Relaxed surfaces of CsYMgSe3 (Cmcm)

Miller indices refer to the conventional cell with roughly a = 4.2 Å, b = 15.9 Å, c = 11.2 Å. A slab's termination, or an adsorbate's site, needn't be the most stable one. Unless it was free, the lattice is the bulk crystal's, which may come from another functional.

A (010) slab (4 Cs, 4 Mg, 12 Se and 4 Y atoms), relaxed in r2SCAN+rVV10:
24
Lattice="4.2311 0 0 0 11.1301 0 0 0 31.8253" pbc="T T F"
Cs 0 2.783 8.6
Se 0 5.991 10.106
Se 0 10.704 10.106
Mg 0 8.348 11.006
Se 2.116 2.783 11.272
Y 2.116 5.581 12.019
Y 2.116 11.114 12.019
Se 2.116 8.348 12.618
Mg 0 2.783 12.773
Se 0 0.559 13.926
Se 0 5.006 13.926
Cs 0 8.348 15.621
Cs 2.116 2.783 16.204
Se 2.116 6.124 17.899
Se 2.116 10.571 17.899
Mg 2.116 8.348 19.053
Se 0 2.783 19.207
Y 0 0.016 19.806
Y 0 5.549 19.806
Se 0 8.348 20.554
Mg 2.116 2.783 20.819
Se 2.116 0.426 21.719
Se 2.116 5.139 21.719
Cs 2.116 8.348 23.226

A (010) slab (4 Cs, 4 Mg, 12 Se and 4 Y atoms), relaxed in r2SCAN+rVV10:
24
Lattice="4.2311 0 0 0 11.1301 0 0 0 32.5081" pbc="T T F"
Cs 0 8.348 8.583
Se 2.116 6.224 10.437
Se 2.116 10.471 10.437
Se 0 2.783 11.391
Mg 2.116 8.348 11.824
Y 0 0.044 12.295
Y 0 5.521 12.295
Mg 2.116 2.783 12.846
Se 0 8.348 13.235
Se 2.116 0.594 14.146
Se 2.116 4.971 14.146
Cs 2.116 8.348 16.156
Cs 0 2.783 16.352
Se 0 6.16 18.362
Se 0 10.536 18.362
Se 2.116 2.783 19.273
Mg 0 8.348 19.663
Y 2.116 5.609 20.213
Y 2.116 11.086 20.213
Mg 0 2.783 20.685
Se 2.116 8.348 21.117
Se 0 0.659 22.071
Se 0 4.906 22.071
Cs 2.116 2.783 23.925

A (150) slab (10 Cs, 10 Mg, 30 Se and 10 Y atoms), relaxed in r2SCAN+rVV10:
60
Lattice="11.1301 0 0 0 13.1982 0 0 0 28.0406" pbc="T T F"
Cs 2.783 2.437 8.241
Se 8.348 10.653 8.341
Mg 8.348 8.137 8.483
Se 0.536 12.859 8.796
Se 5.029 12.859 8.796
Se 6.115 7.346 9.099
Se 10.58 7.346 9.099
Y 0 10.076 9.29
Y 5.565 10.076 9.29
Se 2.783 9.611 9.504
Cs 8.348 4.289 9.72
Mg 2.783 12.137 9.687
Cs 2.783 6.247 10.594
Mg 8.348 11.521 10.749
Se 8.348 0.881 10.847
Se 0.596 3.178 11.231
Se 4.969 3.178 11.231
Y 5.567 0.366 11.508
Y 11.129 0.366 11.508
Se 6.194 10.744 11.891
Se 10.501 10.744 11.891
Se 2.783 13.063 12.153
Mg 2.783 2.437 12.253
Cs 8.348 7.683 12.299
Cs 2.783 9.583 13.166
Mg 8.348 1.652 13.3
Se 8.348 4.245 13.344
Se 0.571 6.558 13.751
Se 4.994 6.558 13.751
Y 0 3.757 14.02
Y 5.565 3.757 14.02
Se 6.136 0.955 14.289
Se 10.559 0.955 14.289
Se 2.783 3.269 14.697
Mg 2.783 5.861 14.741
Cs 8.348 11.128 14.874
Cs 2.783 13.029 15.742
Mg 8.348 5.076 15.787
Se 8.348 7.649 15.888
Se 0.629 9.967 16.15
Se 4.936 9.967 16.15
Y 0.001 7.148 16.532
Y 5.564 7.148 16.532
Se 6.161 4.335 16.809
Se 10.534 4.335 16.809
Se 2.783 6.632 17.194
Mg 2.783 9.19 17.291
Cs 8.348 1.266 17.446
Cs 2.783 3.225 18.321
Mg 8.348 8.574 18.354
Se 8.348 11.101 18.537
Y 0 10.635 18.75
Y 5.565 10.635 18.75
Se 0.55 0.168 18.941
Se 5.015 0.168 18.941
Se 6.101 7.852 19.244
Se 10.594 7.852 19.244
Mg 2.783 12.574 19.558
Se 2.783 10.058 19.7
Cs 8.348 5.077 19.8

A (130) slab (8 Cs, 8 Mg, 24 Se and 8 Y atoms), relaxed in r2SCAN+rVV10:
48
Lattice="10.1284 0 0 0 11.1301 0 0 0 28.7575" pbc="T T F"
Mg 6.68 8.348 8.482
Cs 0.601 8.348 8.739
Se 7.581 6.123 8.901
Se 7.581 10.572 8.901
Se 4.203 8.348 8.982
Cs 9.129 2.783 9.745
Y 5.003 0.017 9.762
Se 5.459 2.783 9.823
Y 5.003 5.548 9.762
Se 2.163 0.487 9.912
Se 2.163 5.078 9.912
Mg 3 2.783 10.551
Mg 4.002 8.348 11.559
Cs 8.076 8.348 12.095
Se 1.531 8.348 12.252
Se 4.999 6.183 12.441
Se 4.999 10.513 12.441
Y 2.152 0.014 12.746
Y 2.152 5.551 12.746
Se 9.512 0.569 13.173
Se 2.805 2.783 13.187
Se 9.512 4.996 13.173
Cs 6.461 2.783 13.315
Mg 0.321 2.783 13.916
Mg 1.377 8.348 14.841
Cs 5.365 8.348 15.443
Se 2.315 6.134 15.584
Se 9.021 8.348 15.571
Se 2.315 10.561 15.584
Y 9.674 5.579 16.011
Y 9.674 11.116 16.011
Se 6.827 0.618 16.316
Se 6.827 4.947 16.316
Se 0.167 2.783 16.505
Cs 3.75 2.783 16.663
Mg 7.824 2.783 17.199
Mg 8.826 8.348 18.207
Se 9.663 6.052 18.846
Se 9.663 10.643 18.846
Se 6.368 8.348 18.935
Y 6.823 5.582 18.996
Cs 2.697 8.348 19.012
Y 6.823 11.113 18.996
Se 7.624 2.783 19.775
Se 4.245 0.558 19.857
Se 4.245 5.007 19.857
Cs 1.097 2.783 20.018
Mg 5.146 2.783 20.276

A (011) slab (6 Cs, 6 Mg, 18 Se and 6 Y atoms), relaxed in r2SCAN+rVV10:
36
Lattice="4.2311 0 0 0 19.3158 0 0 0 30.7717" pbc="T T F"
Mg 0 4.237 8.32
Se 2.116 5.449 8.829
Se 0 1.973 9.32
Se 2.116 11.034 10.232
Y 2.116 3.214 10.805
Cs 0 7.842 10.792
Y 0 12.928 10.932
Cs 0 17.653 11.103
Se 2.116 14.737 11.157
Se 0 4.433 12.38
Se 2.116 0.914 12.622
Mg 2.116 10.766 12.72
Mg 0 2.147 13.446
Se 0 11.992 13.614
Se 2.116 8.499 13.832
Se 0 17.477 14.808
Cs 2.116 14.409 15.272
Y 2.116 0.038 15.386
Y 0 9.696 15.386
Cs 2.116 4.983 15.5
Se 0 1.915 15.963
Se 2.116 10.893 16.94
Se 0 7.399 17.158
Mg 0 17.244 17.326
Mg 2.116 8.625 18.052
Se 2.116 18.478 18.15
Se 0 14.959 18.392
Se 2.116 4.654 19.615
Cs 0 1.738 19.669
Y 0 6.463 19.839
Cs 0 11.549 19.98
Y 2.116 16.177 19.966
Se 2.116 8.357 20.54
Se 0 17.419 21.452
Se 2.116 13.942 21.943
Mg 0 15.155 22.451

A (150) slab (10 Cs, 10 Mg, 30 Se and 10 Y atoms), relaxed in r2SCAN+rVV10 with the first 26 atoms held:
60
Lattice="11.1301 0 0 0 13.1982 0 0 0 30.0238" pbc="T T F"
Y 0 10.173 12.481
Y 5.565 10.173 12.481
Se 6.148 7.355 12.721
Se 10.547 7.355 12.721
Se 2.783 9.672 13.153
Mg 2.783 12.256 13.227
Cs 8.348 4.319 13.251
Cs 2.783 6.219 14.242
Se 8.348 0.867 14.34
Mg 8.348 11.481 14.266
Se 0.583 3.184 14.773
Se 4.982 3.184 14.773
Y 0 0.366 15.012
Y 5.565 0.366 15.012
Se 6.148 10.746 15.251
Se 10.547 10.746 15.251
Se 2.783 13.063 15.683
Mg 2.783 2.449 15.758
Cs 8.348 7.71 15.781
Mg 8.348 1.674 16.796
Cs 2.783 9.61 16.773
Se 8.348 4.258 16.871
Se 0.583 6.575 17.303
Se 4.982 6.575 17.303
Y 0 3.757 17.542
Y 5.565 3.757 17.542
Cs 8.348 10.505 8.276
Se 8.348 7.251 9.216
Mg 8.348 4.735 9.381
Se 0.454 9.514 9.706
Se 5.111 9.514 9.706
Se 6.112 3.987 9.983
Se 10.583 3.987 9.983
Y 0.049 6.714 10.152
Y 5.516 6.714 10.152
Se 2.783 6.347 10.451
Mg 2.783 8.955 10.542
Cs 8.348 1.016 10.837
Cs 2.783 2.745 11.364
Mg 8.348 8.101 11.669
Se 8.348 10.681 11.799
Se 0.556 12.977 12.257
Se 5.009 12.977 12.257
Se 6.121 0.953 17.767
Se 10.574 0.953 17.767
Se 2.783 3.249 18.225
Mg 2.783 5.829 18.355
Cs 8.348 11.184 18.66
Cs 2.783 12.913 19.186
Mg 8.348 4.975 19.482
Se 8.348 7.582 19.573
Y 5.614 7.216 19.872
Y 11.081 7.216 19.872
Se 0.547 9.942 20.041
Se 5.018 9.942 20.041
Se 6.019 4.416 20.317
Se 10.676 4.416 20.317
Mg 2.783 9.194 20.643
Se 2.783 6.679 20.808
Cs 2.783 3.424 21.748

A (001) slab (4 Cs, 4 Mg, 12 Se and 4 Y atoms), relaxed in r2SCAN+rVV10:
24
Lattice="4.2311 0 0 0 15.7867 0 0 0 27.5101" pbc="T T F"
Se 2.116 8.691 8.106
Mg 0 7.4 8.354
Cs 0 11.682 8.728
Se 2.116 14.109 10.082
Se 0 6.042 10.412
Y 2.116 7.867 11.009
Y 0 15.694 10.985
Se 2.116 1.826 11.491
Se 0 9.754 11.647
Cs 0 4.06 13.594
Mg 2.116 0.601 13.679
Se 0 14.886 13.713
Se 2.116 6.992 13.797
Mg 0 8.494 13.831
Cs 2.116 11.953 13.916
Se 2.116 1.86 15.863
Se 0 9.72 16.019
Y 2.116 7.8 16.525
Y 0 15.761 16.501
Se 2.116 13.936 17.098
Se 0 6.216 17.428
Cs 2.116 3.788 18.782
Mg 2.116 15.294 19.156
Se 0 0.797 19.404

A (010) slab (6 Cs, 6 Mg, 18 Se and 6 Y atoms), relaxed in r2SCAN+rVV10 with the first 14 atoms held:
36
Lattice="4.2311 0 0 0 11.1301 0 0 0 39.7186" pbc="T T F"
Cs 0 8.348 15.742
Cs 2.116 2.783 16.083
Se 2.116 6.148 17.982
Se 2.116 10.547 17.982
Se 0 2.783 19.021
Mg 2.116 8.348 19.211
Y 0 0 19.859
Y 0 5.565 19.859
Mg 2.116 2.783 20.507
Se 0 8.348 20.697
Se 2.116 0.583 21.737
Se 2.116 4.982 21.737
Cs 2.116 8.348 23.635
Cs 0 2.783 23.977
Cs 0 2.783 8.593
Se 0 6 10.106
Se 0 10.695 10.106
Mg 0 8.348 11.037
Se 2.116 2.783 11.26
Y 2.116 5.589 12.016
Y 2.116 11.107 12.016
Se 2.116 8.348 12.652
Mg 0 2.783 12.75
Se 0 0.56 13.915
Se 0 5.005 13.915
Se 0 6.125 25.804
Se 0 10.57 25.804
Mg 0 8.348 26.968
Se 2.116 2.783 27.067
Y 2.116 0.024 27.702
Y 2.116 5.542 27.702
Se 2.116 8.348 28.459
Mg 0 2.783 28.682
Se 0 0.435 29.612
Se 0 5.13 29.612
Cs 0 8.348 31.125
